Relaxed point defects in Ga2SbP (I-42d)

Each is one defect in a periodic cell, named by the atoms that it adds and removes. Nearby atoms may have rearranged, and its site needn't be the most stable one. Unless it was free, the lattice is the bulk crystal's, which may come from another functional.

P in place of one Ga atom (Ga23P13Sb12), relaxed in r2SCAN:
48
Lattice="2.8977 -8.693 -5.7469 2.8977 8.693 -5.7469 8.693 -2.8977 5.7469" pbc="T T T"
Sb 5.786 -2.942 -8.554
Ga 7.173 -1.178 -7.18
Ga 4.362 1.358 -7.23
Ga 4.272 -4.591 -7.112
Sb 8.635 -2.881 -5.758
P 11.541 0.036 -5.753
P 5.744 0.053 -5.758
Sb 2.899 -8.638 -5.698
P 5.79 -5.875 -5.721
P 5.284 -7.959 -4.997
Ga 6.989 -4.359 -4.257
Ga 4.566 -1.443 -4.322
Ga 10.333 -1.445 -4.316
Ga 7.035 1.457 -4.328
Ga 4.559 4.366 -4.312
Ga 12.819 -4.348 -4.2
Sb 2.986 -5.925 -3.078
P 5.8 -8.716 -2.951
Sb 8.712 -5.775 -2.873
P 5.755 -2.902 -2.856
Sb 2.908 -0.004 -2.868
Sb 8.689 0.013 -2.872
P 5.825 2.927 -2.895
P 11.562 2.907 -2.866
P 11.58 -2.855 -2.847
Sb 8.75 5.764 -2.819
Ga 7.211 -7.404 -1.46
Ga 4.213 -4.189 -1.528
Ga 4.401 1.671 -1.47
Ga 10.121 -9.85 -1.409
Ga 10.162 -4.118 -1.414
Ga 1.42 -1.652 -1.426
Ga 7.258 -1.687 -1.45
Ga 10.13 1.686 -1.418
Ga 7.23 4.15 -1.409
Sb 5.752 -5.755 -0.041
P 2.89 -2.894 -0.006
P 8.696 -2.905 0.003
Sb 5.841 -0.012 -0.011
Sb 11.567 0.02 0.021
P 8.703 2.939 0.019
Sb 11.545 -5.808 0.062
Ga 7.458 -4.366 1.428
Ga 4.204 -1.501 1.418
Ga 9.928 -1.454 1.447
Ga 7.473 1.465 1.438
Ga 9.909 -7.29 1.548
P 8.684 0.001 2.877

P in place of one Ga atom (Ga23P13Sb12, charge -2), relaxed in r2SCAN:
48
Lattice="2.8977 -8.693 -5.7469 2.8977 8.693 -5.7469 8.693 -2.8977 5.7469" pbc="T T T"
Sb 5.717 -2.912 -8.611
Ga 4.33 1.345 -7.253
Ga 7.149 -1.164 -7.244
Ga 4.263 -4.602 -7.132
P 5.861 -5.812 -5.759
Sb 8.682 -2.818 -5.817
P 5.713 0.036 -5.768
P 5.754 5.753 -5.809
P 11.622 -0.017 -5.711
Sb 3.052 -8.548 -5.507
Ga 12.835 -4.286 -4.385
Ga 7.022 1.453 -4.358
Ga 7.094 -4.276 -4.299
Ga 4.538 -1.441 -4.296
Ga 10.353 -1.446 -4.306
Ga 4.519 4.366 -4.318
P 5.883 -6.704 -3.773
Sb 2.959 -5.945 -3.127
P 5.828 -8.703 -2.945
P 5.77 -2.9 -2.865
P 11.583 -2.892 -2.87
Sb 8.661 -0.002 -2.88
P 5.785 2.895 -2.918
P 11.518 2.936 -2.865
Sb 8.68 5.797 -2.879
Sb 8.727 -5.762 -2.828
Sb 2.848 -0.037 -2.846
Ga 4.22 -4.234 -1.566
Ga 4.352 1.653 -1.483
Ga 7.211 4.134 -1.453
Ga 7.3 -7.517 -1.407
Ga 10.186 -4.12 -1.401
Ga 7.209 -1.664 -1.413
Ga 10.093 1.688 -1.433
Ga 10.175 -10.033 -1.333
Ga 1.308 -1.616 -1.334
Sb 5.775 -5.805 -0.077
P 8.681 -2.899 -0.002
Sb 5.759 0.006 0.024
Sb 11.536 0.004 0.012
P 8.643 2.904 0.008
Sb 11.545 -5.816 0.074
Ga 7.409 -4.355 1.412
Ga 4.104 -1.518 1.392
Ga 9.886 -1.447 1.474
Ga 7.433 1.453 1.472
Ga 9.877 -7.268 1.578
P 8.613 -0.03 2.904

P in place of one Ga atom (Ga23P13Sb12, charge -1, atomic moments summing to 0.5 μB), relaxed in r2SCAN:
48
Lattice="2.8977 -8.693 -5.7469 2.8977 8.693 -5.7469 8.693 -2.8977 5.7469" pbc="T T T"
Sb 5.73 -2.921 -8.605
Ga 7.175 -1.173 -7.246
Ga 4.322 1.263 -7.222
Ga 4.281 -4.625 -7.14
Sb 8.702 -2.819 -5.812
P 5.747 0.017 -5.759
P 5.737 5.783 -5.793
P 5.855 -5.821 -5.711
Sb 2.88 -2.913 -5.706
Sb 3.026 -8.557 -5.527
Ga 12.84 -4.309 -4.389
Ga 7.107 -4.3 -4.311
Ga 4.557 -1.456 -4.296
Ga 10.363 -1.438 -4.308
Ga 7.016 1.453 -4.323
Ga 4.535 4.365 -4.304
P 5.506 -6.595 -3.664
Sb 2.892 -5.881 -3.029
P 5.83 -8.648 -2.944
Sb 8.742 -5.785 -2.856
P 5.785 -2.919 -2.873
P 11.581 -2.912 -2.888
Sb 2.86 -0.044 -2.851
Sb 8.674 -0.008 -2.88
P 5.774 2.896 -2.883
P 11.536 2.928 -2.877
Ga 4.241 -4.185 -1.508
Ga 4.353 1.615 -1.454
Ga 10.171 -10.038 -1.358
Ga 7.295 -7.485 -1.418
Ga 10.174 -4.13 -1.421
Ga 7.235 -1.689 -1.436
Ga 10.111 1.678 -1.445
Ga 7.225 4.134 -1.449
Ga 1.306 -1.607 -1.347
P 8.718 -8.712 0.007
Sb 5.766 -5.797 -0.049
P 8.693 -2.912 -0.005
Sb 5.807 -0.012 0.006
Sb 11.574 0.011 -0.008
P 8.663 2.893 -0.006
Ga 7.409 -4.343 1.418
Ga 4.105 -1.472 1.366
Ga 9.924 -1.457 1.444
Ga 9.868 -7.233 1.477
Ga 7.471 1.44 1.46
Sb 5.76 -2.881 2.855
P 8.648 -0.054 2.89

P in place of one Ga atom (Ga23P13Sb12, charge +1, atomic moments summing to 0.5 μB), loosely relaxed in r2SCAN:
48
Lattice="2.8977 -8.693 -5.7469 2.8977 8.693 -5.7469 8.693 -2.8977 5.7469" pbc="T T T"
Sb 5.811 -2.913 -8.618
P 8.696 -0.086 -8.616
Sb 5.75 2.903 -8.642
Ga 4.298 -4.543 -7.216
Ga 7.234 -1.27 -7.152
Ga 4.34 1.189 -7.179
P 5.74 -5.787 -5.765
P 11.572 -0.003 -5.751
Sb 2.92 2.898 -5.762
Sb 2.934 -8.639 -5.729
Sb 8.686 -2.929 -5.728
P 5.801 -0.009 -5.746
Sb 8.693 2.883 -5.741
P 5.817 5.771 -5.747
P 4.602 -7.203 -4.297
Ga 7.006 -4.365 -4.282
Ga 12.838 -4.346 -4.266
Ga 4.562 -1.456 -4.319
Ga 10.348 -1.451 -4.302
Ga 7.021 1.445 -4.293
Ga 4.575 4.334 -4.306
Sb 8.683 -5.81 -2.874
P 5.791 -2.892 -2.879
P 11.579 -2.905 -2.875
Sb 2.904 0.004 -2.898
Sb 8.697 0.003 -2.869
P 5.79 2.893 -2.857
Sb 8.722 5.781 -2.85
Ga 10.143 -9.877 -1.443
Ga 7.225 -7.473 -1.443
Ga 4.378 -4.144 -1.445
Ga 10.12 -4.131 -1.443
Ga 1.506 -1.655 -1.426
Ga 7.246 -1.664 -1.44
Ga 4.329 1.644 -1.439
Ga 10.15 1.668 -1.434
Ga 7.246 4.125 -1.426
Sb 11.58 -5.784 -0.013
P 8.69 -2.895 -0.01
Sb 5.802 0.006 -0.013
P 8.719 2.915 -0.003
Ga 9.89 -7.211 1.408
Ga 7.475 -4.344 1.437
Ga 4.172 -1.474 1.427
Ga 9.928 -1.45 1.419
Ga 7.459 1.471 1.421
P 8.687 0.006 2.839
P 8.701 -5.771 2.898

P in place of one Ga atom (Ga47P25Sb24, charge +2), relaxed in r2SCAN:
96
Lattice="-8.693 -8.693 -5.7469 8.693 -8.693 -5.7469 5.7954 -5.7954 11.4938" pbc="T T T"
P 1.645 -15.941 -10.057
Sb 0.006 -14.514 -8.607
Ga 1.396 -18.604 -7.195
Ga -4.339 -12.842 -7.201
Ga 1.507 -12.811 -7.163
Sb -2.877 -14.485 -5.76
P -0.001 -11.61 -5.759
Sb 2.905 -14.477 -5.706
P 5.821 -11.565 -5.748
Sb -2.865 -8.702 -5.749
Sb 2.896 -8.689 -5.741
Ga -4.562 -10.135 -4.367
Ga 4.547 -18.815 -4.325
Ga 1.218 -15.928 -4.289
Ga -1.242 -13.028 -4.306
Ga 4.588 -13.014 -4.293
Ga 1.244 -10.159 -4.317
Ga 7.026 -10.156 -4.251
Ga -1.209 -7.246 -4.309
Ga 4.551 -7.246 -4.302
Sb 2.894 -17.377 -2.869
P -0.018 -14.479 -2.863
P 5.803 -14.486 -2.867
Sb -2.923 -11.57 -2.874
Sb 2.895 -11.601 -2.865
Sb 8.694 -11.62 -2.865
P 0.007 -8.708 -2.881
P 5.77 -8.708 -2.864
P -5.847 -8.628 -2.949
Sb -2.864 -5.786 -2.871
Sb 2.889 -5.805 -2.868
Ga 4.323 -21.446 -1.445
Ga -1.461 -15.72 -1.434
Ga 4.334 -15.7 -1.445
Ga 1.443 -13.265 -1.432
Ga 7.236 -13.27 -1.409
Ga -1.453 -9.917 -1.446
Ga 4.329 -9.947 -1.414
Ga 1.449 -7.481 -1.437
Ga 7.224 -7.528 -1.425
Ga -4.349 -7.395 -1.438
Ga -1.423 -4.132 -1.407
Sb 5.799 -17.356 0.002
P 2.895 -14.487 0.006
P 8.713 -14.485 0.011
Sb -5.791 -11.567 -0.036
Sb -0.011 -11.592 -0.009
Sb 5.788 -11.601 0.021
P -2.92 -8.69 -0.024
P 2.887 -8.704 0.012
P 8.687 -8.693 0.02
Sb 0.004 -5.826 0.018
P 2.905 -2.922 -0.005
Ga 4.13 -18.821 1.384
Ga 1.688 -15.959 1.423
Ga 7.47 -15.917 1.446
Ga -1.68 -13.042 1.418
Ga 9.934 -13.009 1.432
Ga 1.653 -10.157 1.444
Ga -1.686 -7.261 1.446
Ga 4.144 -7.264 1.427
Ga 1.669 -4.368 1.436
Ga 4.111 -13.043 1.455
Ga 7.449 -10.152 1.453
Sb 0.003 -14.497 2.84
P 2.921 -17.407 2.876
P 8.704 -17.369 2.882
Sb 5.8 -14.478 2.875
Sb 11.612 -14.48 2.881
P -2.909 -11.585 2.856
P 2.872 -11.596 2.902
P 8.692 -11.591 2.879
Sb -0.009 -8.721 2.894
Sb 5.789 -8.704 2.887
P 2.905 -5.813 2.865
Ga 4.369 -16.163 4.295
Ga 10.151 -16.133 4.321
Ga 1.445 -12.886 4.313
Ga 7.245 -12.816 4.32
Ga -1.505 -10.367 4.322
Ga 4.344 -10.375 4.319
Ga 10.127 -10.345 4.302
Ga 1.447 -7.034 4.307
Ga 4.34 -4.572 4.295
Sb -2.893 -14.465 5.737
Sb 2.876 -8.719 5.747
Sb 8.689 -8.689 5.749
P 5.774 -5.804 5.744
P -0.06 -11.659 5.825
P 5.803 -11.582 5.761
P 11.566 -11.581 5.753
Ga 1.233 -10.152 7.236
Ga 7.032 -10.131 7.2
Ga 4.55 -7.259 7.186
P 5.794 -8.678 8.647
Ga 7.304 -7.473 10.041

P in place of one Ga atom (Ga23P13Sb12, charge +2), relaxed in HSE06:
48
Lattice="2.8977 -8.693 -5.7469 2.8977 8.693 -5.7469 8.693 -2.8977 5.7469" pbc="T T T"
Sb 5.804 -2.947 -8.6
Sb 5.798 2.866 -8.622
Ga 4.287 -4.578 -7.162
Ga 7.192 -1.233 -7.198
Ga 4.321 1.177 -7.171
Sb 8.668 -2.892 -5.775
P 11.54 0.004 -5.789
Sb 2.932 2.918 -5.769
Sb 2.911 -8.669 -5.731
P 5.735 -5.874 -5.675
Sb 2.895 -2.886 -5.741
P 5.79 -0.005 -5.745
Sb 8.675 2.904 -5.688
P 4.528 -7.236 -4.309
Ga 7.026 -4.346 -4.275
Ga 4.563 -1.457 -4.307
Ga 10.325 -1.448 -4.32
Ga 7.009 1.434 -4.273
Ga 4.576 4.338 -4.306
Ga 12.822 -4.383 -4.237
P 5.725 -8.625 -2.971
Sb 8.71 -5.784 -2.892
P 5.806 -2.885 -2.874
P 11.573 -2.9 -2.886
Sb 2.9 -0.002 -2.898
Sb 8.702 0.005 -2.876
Sb 8.691 5.801 -2.851
P 5.779 2.899 -2.847
Ga 10.131 -9.874 -1.455
Ga 7.208 -7.367 -1.448
Ga 4.418 -4.135 -1.424
Ga 10.135 -4.135 -1.436
Ga 1.506 -1.662 -1.448
Ga 7.267 -1.653 -1.442
Ga 4.346 1.599 -1.434
Ga 10.155 1.659 -1.448
Ga 7.237 4.138 -1.426
P 2.915 -2.919 -0.015
P 8.7 -2.896 -0.012
Sb 5.838 0.014 -0.002
P 8.724 2.919 -0.021
Ga 9.899 -7.228 1.378
Ga 7.468 -4.322 1.443
Ga 9.952 -1.452 1.406
Ga 4.169 -1.433 1.38
Ga 7.484 1.477 1.428
P 8.707 -0.007 2.843
P 8.707 -5.783 2.883

P in place of one Ga atom (Ga23P13Sb12, charge +1, atomic moments summing to 0.5 μB), relaxed in HSE06:
48
Lattice="2.8977 -8.693 -5.7469 2.8977 8.693 -5.7469 8.693 -2.8977 5.7469" pbc="T T T"
Sb 5.768 2.888 -8.654
Sb 5.814 -2.917 -8.62
P 8.695 -0.079 -8.616
Ga 4.295 -4.537 -7.215
Ga 7.234 -1.278 -7.155
Ga 4.343 1.191 -7.182
P 5.729 -5.789 -5.76
P 11.571 -0.002 -5.751
Sb 2.926 2.899 -5.766
Sb 2.931 -8.629 -5.719
Sb 8.685 -2.929 -5.731
P 5.803 -0.012 -5.747
Sb 8.695 2.887 -5.729
P 4.576 -7.205 -4.305
Ga 7.015 -4.367 -4.283
Ga 12.843 -4.346 -4.262
Ga 4.552 -1.453 -4.317
Ga 10.336 -1.453 -4.305
Ga 7.028 1.442 -4.291
Ga 4.57 4.332 -4.309
Sb 8.684 -5.813 -2.873
P 5.792 -2.893 -2.881
P 11.575 -2.903 -2.876
Sb 2.901 0.005 -2.896
Sb 8.698 0.003 -2.87
P 5.789 2.892 -2.856
Sb 8.722 5.786 -2.846
Ga 10.144 -9.878 -1.443
Ga 7.221 -7.461 -1.439
Ga 4.384 -4.156 -1.447
Ga 10.12 -4.139 -1.441
Ga 7.241 -1.651 -1.439
Ga 1.503 -1.642 -1.42
Ga 4.327 1.637 -1.435
Ga 10.155 1.658 -1.439
Ga 7.247 4.133 -1.428
Sb 11.577 -5.784 -0.008
P 2.921 -2.925 -0.007
P 8.685 -2.895 -0.013
Sb 5.799 0.009 -0.003
P 8.726 2.918 -0.009
Ga 9.901 -7.216 1.409
Ga 7.468 -4.34 1.443
Ga 4.172 -1.477 1.429
Ga 9.939 -1.451 1.411
Ga 7.459 1.474 1.418
P 8.69 0.004 2.835
P 8.708 -5.772 2.898

P in place of one Ga atom (Ga23P13Sb12), loosely relaxed in HSE06:
48
Lattice="2.8977 -8.693 -5.7469 2.8977 8.693 -5.7469 8.693 -2.8977 5.7469" pbc="T T T"
Sb 5.785 -2.944 -8.557
Ga 7.176 -1.19 -7.189
Ga 4.361 1.365 -7.232
Ga 4.27 -4.581 -7.112
Sb 8.63 -2.877 -5.753
P 11.534 0.033 -5.757
P 5.75 0.051 -5.767
P 5.78 5.795 -5.757
Sb 2.914 -8.626 -5.68
P 5.783 -5.886 -5.725
P 5.28 -7.969 -5.008
Ga 6.992 -4.364 -4.261
Ga 4.558 -1.433 -4.322
Ga 10.323 -1.448 -4.316
Ga 7.043 1.449 -4.325
Ga 4.552 4.364 -4.307
Ga 12.829 -4.346 -4.203
Sb 2.996 -5.929 -3.082
P 5.802 -8.713 -2.959
Sb 8.714 -5.777 -2.879
P 5.758 -2.899 -2.863
Sb 2.9 0.001 -2.862
Sb 8.686 0.007 -2.871
P 5.828 2.924 -2.894
P 11.565 2.902 -2.862
P 11.58 -2.858 -2.85
Sb 8.749 5.766 -2.813
Ga 7.206 -7.388 -1.458
Ga 4.219 -4.195 -1.529
Ga 4.402 1.659 -1.47
Ga 10.126 -9.858 -1.403
Ga 10.163 -4.13 -1.416
Ga 7.248 -1.672 -1.444
Ga 1.417 -1.639 -1.424
Ga 10.126 1.674 -1.419
Ga 7.226 4.16 -1.406
Sb 5.748 -5.751 -0.024
P 8.693 -2.904 -0.003
Sb 5.831 -0.002 0.006
Sb 11.573 0.029 0.019
P 8.706 2.944 0.015
Sb 11.548 -5.802 0.069
Ga 7.455 -4.363 1.432
Ga 4.205 -1.508 1.416
Ga 9.937 -1.455 1.441
Ga 7.473 1.467 1.436
Ga 9.917 -7.294 1.545
P 8.688 -0.003 2.876

P in place of one Ga atom (Ga23P13Sb12, charge -1, atomic moments summing to 0.5 μB), loosely relaxed in HSE06:
48
Lattice="2.8977 -8.693 -5.7469 2.8977 8.693 -5.7469 8.693 -2.8977 5.7469" pbc="T T T"
Sb 5.734 -2.936 -8.604
Ga 7.18 -1.185 -7.26
Ga 4.32 1.27 -7.216
Ga 4.285 -4.621 -7.127
Sb 8.703 -2.812 -5.815
P 5.758 0.017 -5.768
P 5.743 5.784 -5.793
P 5.862 -5.832 -5.698
Sb 2.877 -2.913 -5.692
Sb 3.023 -8.547 -5.513
Ga 12.848 -4.316 -4.381
Ga 7.116 -4.296 -4.31
Ga 4.556 -1.452 -4.302
Ga 10.355 -1.435 -4.309
Ga 7.027 1.451 -4.327
Ga 4.526 4.363 -4.308
P 5.479 -6.581 -3.652
P 5.829 -8.636 -2.956
Sb 2.889 -5.883 -3.027
Sb 8.733 -5.788 -2.864
P 5.783 -2.919 -2.874
P 11.584 -2.906 -2.89
Sb 2.861 -0.047 -2.856
Sb 8.67 -0.01 -2.886
P 5.773 2.894 -2.89
P 11.529 2.933 -2.873
Sb 8.659 5.802 -2.886
Ga 4.242 -4.193 -1.508
Ga 4.356 1.606 -1.458
Ga 10.174 -10.042 -1.359
Ga 7.295 -7.478 -1.422
Ga 10.18 -4.145 -1.427
Ga 7.231 -1.675 -1.438
Ga 10.108 1.662 -1.448
Ga 7.219 4.138 -1.449
Ga 1.302 -1.597 -1.344
Sb 5.765 -5.801 -0.052
P 8.719 -8.709 0.008
P 8.694 -2.914 -0.019
Sb 5.81 -0.001 0.015
Sb 11.565 0.011 -0.002
P 8.667 2.895 -0.011
Ga 7.403 -4.342 1.411
Ga 4.114 -1.472 1.37
Ga 9.927 -1.462 1.442
Ga 9.869 -7.234 1.487
Ga 7.47 1.444 1.463
P 8.657 -0.052 2.891

P in place of one Ga atom (Ga23P13Sb12, charge -2), relaxed in HSE06:
48
Lattice="2.8977 -8.693 -5.7469 2.8977 8.693 -5.7469 8.693 -2.8977 5.7469" pbc="T T T"
Sb 5.72 -2.924 -8.605
Ga 7.153 -1.174 -7.251
Ga 4.326 1.355 -7.248
Ga 4.264 -4.596 -7.12
P 5.865 -5.823 -5.754
Sb 8.684 -2.813 -5.817
P 5.721 0.039 -5.776
P 5.757 5.749 -5.81
P 11.619 -0.014 -5.707
Sb 3.043 -8.539 -5.501
Ga 12.845 -4.295 -4.376
Ga 7.105 -4.275 -4.302
Ga 4.534 -1.438 -4.305
Ga 10.342 -1.444 -4.304
Ga 7.027 1.446 -4.349
Ga 4.511 4.367 -4.317
P 5.888 -6.695 -3.765
Sb 2.955 -5.952 -3.124
P 5.827 -8.699 -2.953
P 5.77 -2.896 -2.873
P 11.584 -2.888 -2.873
Sb 2.845 -0.039 -2.853
Sb 8.656 -0.009 -2.88
P 5.785 2.898 -2.919
P 11.511 2.938 -2.863
Sb 8.685 5.786 -2.874
Sb 8.723 -5.763 -2.833
Ga 4.223 -4.243 -1.572
Ga 4.353 1.642 -1.487
Ga 7.209 4.141 -1.452
Ga 7.298 -7.508 -1.407
Ga 10.189 -4.132 -1.409
Ga 7.201 -1.652 -1.413
Ga 10.089 1.671 -1.435
Ga 10.177 -10.03 -1.335
Ga 1.305 -1.609 -1.331
Sb 5.764 -5.814 -0.072
P 8.681 -2.902 -0.013
Sb 5.761 0.019 0.034
Sb 11.532 0.012 0.017
P 8.648 2.906 0.003
Sb 11.539 -5.812 0.081
Ga 7.401 -4.357 1.403
Ga 4.113 -1.518 1.392
Ga 9.892 -1.449 1.465
Ga 7.432 1.461 1.475
Ga 9.883 -7.267 1.583
P 8.625 -0.026 2.901
